Relaxed surfaces of MoCo3N4 (R3m)

Miller indices refer to the conventional cell with roughly a = 2.9 Å, c = 30.7 Å. A slab's termination, or an adsorbate's site, needn't be the most stable one. Unless it was free, the lattice is the bulk crystal's, which may come from another functional.

A (0001) slab (12 Co, 4 Mo and 16 N atoms, net moment 0.1 μB), relaxed in r2SCAN with the first 18 atoms held:
32
Lattice="2.8913 0 0 0 5.0078 0 0 0 35.1368" pbc="T T F"
Co 1.446 0.835 12.936
Co 0 3.339 12.936
N 0 0 13.534
N 1.446 2.504 13.534
Co 0 0 15.342
Co 1.446 2.504 15.342
N 0 1.669 16.557
N 1.446 4.173 16.557
Co 1.446 0.835 17.568
Co 0 3.339 17.568
N 0 0 18.813
N 1.446 2.504 18.813
Mo 0 1.669 20.127
Mo 1.446 4.173 20.127
N 0 0 21.345
N 1.446 2.504 21.345
Co 0 0 23.215
Co 1.446 2.504 23.215
Co 0 1.756 7.636
N 1.446 0.869 8.518
N 0 3.34 8.628
Mo 0 4.994 9.81
Mo 1.446 2.528 9.884
N 1.446 0.816 11.058
N 0 3.363 11.092
N 0 1.675 23.825
N 1.446 4.168 23.753
Co 1.446 4.203 25.552
Co 0 1.728 25.708
N 0 3.421 26.382
N 1.446 0.835 26.693
Co 0 4.905 27.35

A (0001) slab (6 Co, 2 Mo and 8 N atoms, net moment 0.9 μB), relaxed in r2SCAN with the first 8 atoms held:
16
Lattice="2.8913 0 0 -1.4456 2.5039 0 0 0 34.1254" pbc="T T F"
Co 1.446 0.835 12.936
N 0 0 13.534
Co 0 0 15.342
N 0 1.669 16.557
Co 1.446 0.835 17.568
N 0 0 18.813
Mo 0 1.669 20.127
N 0 0 21.345
Co 0 1.669 7.627
N 1.446 0.835 8.388
Mo 0 0 9.844
N 1.446 0.835 11.06
Co 0 0 23.236
N 0 1.669 23.887
Co 0 1.669 25.753
N 1.446 0.835 26.314

A (01-12) slab (30 Co, 10 Mo and 40 N atoms), relaxed in r2SCAN with the first 30 atoms held:
80
Lattice="2.8913 0 0 0 20.8261 0 0 0 26.994" pbc="T T F"
Co 0 5.483 11.271
Co 0 15.896 11.271
N 0 8.909 11.827
N 0 19.323 11.827
N 0 0.996 12.233
N 0 11.409 12.233
N 1.446 6.549 12.289
N 1.446 16.962 12.289
Co 0 2.841 12.533
Co 0 13.254 12.533
Mo 1.446 10.073 12.862
Mo 1.446 20.486 12.862
Co 0 7.413 13.275
Co 0 17.826 13.275
N 1.446 3.297 13.452
N 1.446 13.71 13.452
Co 1.446 5.082 13.742
Co 1.446 15.495 13.742
N 1.446 8.508 14.299
N 1.446 18.921 14.299
N 1.446 0.594 14.705
N 1.446 11.007 14.705
N 0 6.147 14.761
N 0 16.56 14.761
Co 1.446 2.439 15.004
Co 1.446 12.852 15.004
Mo 0 9.671 15.333
Mo 0 20.084 15.333
Co 1.446 7.012 15.747
Co 1.446 17.425 15.747
N 0 1.738 7.003
N 0 12.151 7.003
Co 0 3.34 7.839
Co 0 13.753 7.839
Mo 1.446 0.88 7.963
Mo 1.446 11.294 7.963
N 1.446 4.333 8.209
N 1.446 14.746 8.209
Co 0 8.467 8.665
Co 0 18.88 8.665
Co 1.446 5.942 9.063
N 1.446 9.582 9.098
Co 1.446 16.355 9.063
N 1.446 19.996 9.098
N 0 7.003 9.742
N 0 17.416 9.742
N 1.446 1.546 9.844
N 1.446 11.959 9.844
Co 1.446 3.423 9.895
Co 1.446 13.836 9.895
Mo 0 0.139 10.388
Mo 0 10.552 10.388
N 0 3.689 10.942
Co 1.446 7.765 10.865
N 0 14.102 10.942
Co 1.446 18.178 10.865
N 0 2.799 16.026
Co 0 4.631 15.962
N 0 13.212 16.026
Co 0 15.044 15.962
N 0 8.105 16.661
N 0 18.519 16.661
N 1.446 5.38 16.823
N 1.446 15.793 16.823
N 0 0.106 17.4
N 0 10.519 17.4
Co 0 2.115 17.693
Co 0 12.528 17.693
Mo 1.446 9.133 17.773
Mo 1.446 19.546 17.773
N 1.446 2.826 18.45
N 1.446 13.239 18.45
Co 1.446 4.659 18.526
Co 1.446 15.072 18.526
N 0 5.251 19.356
Co 0 7.03 19.437
N 1.446 8.192 19.413
N 0 15.664 19.356
Co 0 17.443 19.437
N 1.446 18.605 19.413

A (10-11) slab (30 Co, 10 Mo and 40 N atoms), relaxed in r2SCAN with the first 28 atoms held:
80
Lattice="2.8913 0 0 0 20.6245 0 0 0 26.3085" pbc="T T F"
N 0 4.14 10.944
N 1.446 14.452 10.944
Mo 0 0.467 11.242
Mo 1.446 10.779 11.242
N 1.446 7.221 11.531
N 0 17.533 11.531
Co 0 8.296 12.281
Co 1.446 18.609 12.281
Co 0 3.679 12.656
Co 1.446 13.991 12.656
N 0 1.816 12.808
N 1.446 12.128 12.808
N 1.446 9.605 13.013
N 0 19.917 13.013
Co 1.446 6.145 13.294
Co 0 16.457 13.294
N 1.446 4.343 13.44
N 0 14.655 13.44
Mo 1.446 0.67 13.738
Mo 0 10.982 13.738
N 0 7.423 14.027
N 1.446 17.736 14.027
Co 1.446 8.499 14.777
Co 0 18.811 14.777
Co 1.446 3.882 15.152
Co 0 14.194 15.152
N 1.446 2.019 15.303
N 0 12.331 15.303
Co 0 3.1 7.618
Co 1.446 13.413 7.618
Co 0 7.895 7.812
Co 1.446 18.207 7.812
N 0 1.344 7.9
N 1.446 11.656 7.9
N 1.446 9.022 8.063
N 0 19.334 8.063
Co 1.446 5.595 8.191
Co 0 15.907 8.191
N 1.446 3.801 8.27
N 0 14.113 8.27
Mo 1.446 0.215 8.713
Mo 0 10.527 8.713
N 0 6.438 8.832
N 1.446 16.75 8.832
Co 1.446 8.184 9.899
Co 0 18.496 9.899
Co 1.446 3.488 10.075
Co 0 13.801 10.075
N 1.446 1.603 10.287
N 0 11.915 10.287
N 0 9.439 10.542
N 1.446 19.751 10.542
Co 0 5.963 10.695
Co 1.446 16.276 10.695
N 0 9.823 15.437
N 1.446 20.136 15.437
Co 0 6.302 15.724
Co 1.446 16.614 15.724
N 0 4.502 16.008
N 1.446 14.814 16.008
Mo 0 0.85 16.204
Mo 1.446 11.162 16.204
N 1.446 7.442 16.42
N 0 17.754 16.42
Co 0 8.452 17.547
Co 1.446 18.764 17.547
Co 0 4.109 17.789
Co 1.446 14.421 17.789
N 0 2.19 17.874
N 1.446 9.991 17.948
N 1.446 12.503 17.874
N 0 20.303 17.948
Co 1.446 6.474 18.269
Co 0 16.786 18.269
Mo 1.446 0.964 18.595
N 1.446 4.73 18.573
Mo 0 11.276 18.595
N 0 15.043 18.573
N 0 7.336 18.898
N 1.446 17.648 18.898

A (11-26) slab (48 Co, 16 Mo and 64 N atoms), relaxed in r2SCAN with the first 50 atoms held:
128
Lattice="5.0078 0 0 -1.6693 21.3546 0 0 0 26.419" pbc="T T F"
Mo 2.504 0.451 11.135
Mo -0.835 11.128 11.135
Co 0 6.13 11.231
Co 1.669 16.808 11.231
N 0.835 1.623 11.465
N 2.504 12.301 11.465
N 1.669 7.3 11.56
N 3.339 17.977 11.56
Co 3.339 8.274 11.834
Co 0 18.951 11.834
Co 0.835 3.423 11.971
Co 2.504 14.1 11.971
N 2.504 3.999 12.133
N -0.835 14.676 12.133
N 0 9.472 12.171
N 1.669 20.149 12.171
Mo 0 0.059 12.527
Mo 1.669 10.737 12.527
Co 2.504 5.739 12.623
Co -0.835 16.416 12.623
N 3.339 1.232 12.857
N 0 11.909 12.857
N 4.173 6.909 12.952
N 0.835 17.586 12.952
Co 0.835 7.882 13.225
Co 2.504 18.559 13.225
Co 3.339 3.031 13.363
Co 0 13.709 13.363
N 0 3.607 13.525
N 1.669 14.284 13.525
N 2.504 9.08 13.563
N -0.835 19.758 13.563
Mo 4.173 10.345 13.918
Mo 0.835 21.023 13.918
Co 0 5.347 14.014
Co 1.669 16.025 14.014
N 0.835 0.84 14.248
N 2.504 11.518 14.248
N 1.669 6.517 14.343
N 3.339 17.194 14.343
Co 3.339 7.491 14.617
Co 0 18.168 14.617
Co 0.835 2.64 14.754
Co 2.504 13.317 14.754
N 2.504 3.216 14.916
N -0.835 13.893 14.916
N 0 8.689 14.954
N 1.669 19.366 14.954
Mo 1.669 9.954 15.31
Mo 3.339 20.631 15.31
N 3.258 2.683 7.12
N -0.08 13.36 7.12
Co 3.456 4.31 7.868
N -0.163 5.334 7.94
Co 0.118 14.987 7.868
N 1.506 16.011 7.94
Mo 2.559 1.729 8.441
Mo -0.78 12.407 8.441
N 1.641 7.632 8.571
N 3.31 18.31 8.571
Co 0.041 6.946 8.685
Co 1.71 17.623 8.685
N 0.799 2.359 8.751
N 2.469 13.037 8.751
Co 0.817 4.304 9.041
Co 2.486 14.981 9.041
N -0.024 10.541 9.078
N 1.645 21.218 9.078
N 2.484 5.004 9.196
N -0.855 15.681 9.196
Co 3.747 9.077 9.276
Co 0.408 19.754 9.276
Co 1.231 9.145 9.366
Co 2.9 19.822 9.366
Mo 0.009 0.941 9.787
Mo 1.678 11.618 9.787
Co 2.237 6.624 9.942
Co -1.101 17.302 9.941
N 3.384 2.134 10.184
N 3.941 7.373 10.164
N 0.046 12.811 10.184
N 0.603 18.051 10.164
Co 3.267 3.974 10.485
Co -0.071 14.651 10.485
N 0.014 4.378 10.689
N 2.502 9.912 10.728
N 1.683 15.055 10.689
N -0.837 20.589 10.728
Co 2.569 4.988 15.414
Co -0.77 15.665 15.414
N 4.196 6.028 15.526
N 0.857 16.705 15.526
N 3.316 0.418 15.716
N -0.022 11.095 15.716
Co 0.801 7.04 16.036
Co 2.471 17.717 16.036
N 2.523 8.313 16.214
N -0.816 18.99 16.214
Co 3.244 2.277 16.277
Co -0.095 12.954 16.277
N -0.011 2.803 16.413
N 1.659 13.48 16.413
Co -0.141 4.636 16.725
Mo 4.174 9.455 16.656
Co 1.528 15.313 16.725
Mo 0.835 20.132 16.656
N 1.58 5.31 16.996
N 3.25 15.987 16.996
N 2.492 10.541 17.255
N -0.846 21.218 17.255
Co 1.05 1.73 17.358
Co 2.719 12.407 17.358
N 2.409 2.711 17.864
N -0.93 13.389 17.864
Co 2.869 4.395 17.959
Mo 1.63 8.811 17.982
Co -0.47 15.072 17.959
Mo 3.299 19.488 17.982
Co 0.928 6.099 18.44
Co 2.597 16.777 18.44
N 4.178 5.593 18.516
N -0.195 9.157 18.481
N 0.839 16.271 18.516
N 1.475 19.834 18.481
Co 3.981 7.437 18.712
Co 0.643 18.114 18.712
N 2.146 7.379 19.032
N -1.193 18.056 19.032
